Relaxed point defects in SiTe2Ca4 (Pnma)

Each is one defect in a periodic cell, named by the atoms that it adds and removes. Nearby atoms may have rearranged, and its site needn't be the most stable one. Unless it was free, the lattice is the bulk crystal's, which may come from another functional.

One Te vacancy (Ca48Si12Te23), relaxed in r2SCAN:
83
Lattice="12.7124 0 0 0 13.2422 0 12.7124 13.2422 15.6572" pbc="T T T"
Ca 8.606 1.104 0.46
Ca 8.534 5.512 0.478
Ca 8.534 9.938 0.478
Ca 11.76 5.514 1.494
Ca 11.76 9.936 1.494
Ca 11.783 14.346 1.506
Te 1.464 3.296 1.634
Te 5.51 5.459 1.596
Te 1.428 7.725 1.644
Te 5.51 9.99 1.596
Te 1.464 12.153 1.634
Si 9.734 3.301 2.289
Si 9.72 7.725 2.315
Si 9.734 12.148 2.289
Ca 6.681 3.122 3.203
Ca 6.733 7.725 3.215
Ca 6.681 12.327 3.203
Ca 3.25 14.346 3.411
Ca 3.104 5.525 3.475
Ca 3.104 9.924 3.475
Ca 9.445 5.488 4.342
Ca 9.445 9.961 4.342
Ca 9.408 14.346 4.345
Ca 13.063 7.725 4.604
Ca 13.111 12.17 4.607
Ca 13.111 16.522 4.607
Si 16.062 7.725 5.518
Si 16.072 12.144 5.491
Si 16.072 16.548 5.491
Te 7.775 7.725 6.171
Te 7.799 12.101 6.188
Ca 5.45 14.346 6.234
Te 7.799 16.591 6.188
Ca 5.399 5.511 6.313
Te 11.845 5.505 6.26
Ca 5.399 9.939 6.313
Te 11.845 9.944 6.26
Te 11.827 14.346 6.279
Ca 14.881 9.935 7.363
Ca 14.914 14.346 7.355
Ca 14.881 18.757 7.363
Ca 10.524 7.725 8.271
Ca 10.518 12.136 8.269
Ca 10.518 16.556 8.269
Ca 20.014 12.139 9.303
Ca 20.014 16.552 9.303
Ca 20.018 20.967 9.315
Te 13.57 12.144 9.384
Te 13.57 16.548 9.384
Te 13.563 20.967 9.381
Te 17.641 9.933 9.475
Te 17.644 14.346 9.455
Te 17.641 18.758 9.475
Si 9.329 9.933 10.163
Si 9.321 14.346 10.162
Si 9.329 18.759 10.163
Ca 12.313 9.936 11.034
Ca 12.278 14.346 11.012
Ca 12.313 18.756 11.034
Ca 15.967 12.145 11.29
Ca 15.967 16.546 11.29
Ca 15.968 20.967 11.286
Ca 22.29 12.138 12.208
Ca 22.29 16.554 12.208
Ca 22.31 20.967 12.199
Ca 18.724 14.346 12.425
Ca 18.734 18.747 12.433
Ca 18.734 23.187 12.433
Si 15.73 18.763 13.339
Si 15.73 23.171 13.339
Si 15.765 14.346 13.376
Te 24.016 14.346 14.001
Te 24.014 18.758 14.005
Te 24.014 23.175 14.005
Ca 13.675 12.14 14.145
Ca 13.675 16.551 14.145
Ca 13.688 20.967 14.149
Te 19.93 20.967 14.128
Te 19.911 12.17 14.186
Te 19.911 16.521 14.186
Ca 16.873 16.607 15.161
Ca 16.911 20.967 15.217
Ca 16.873 25.327 15.161
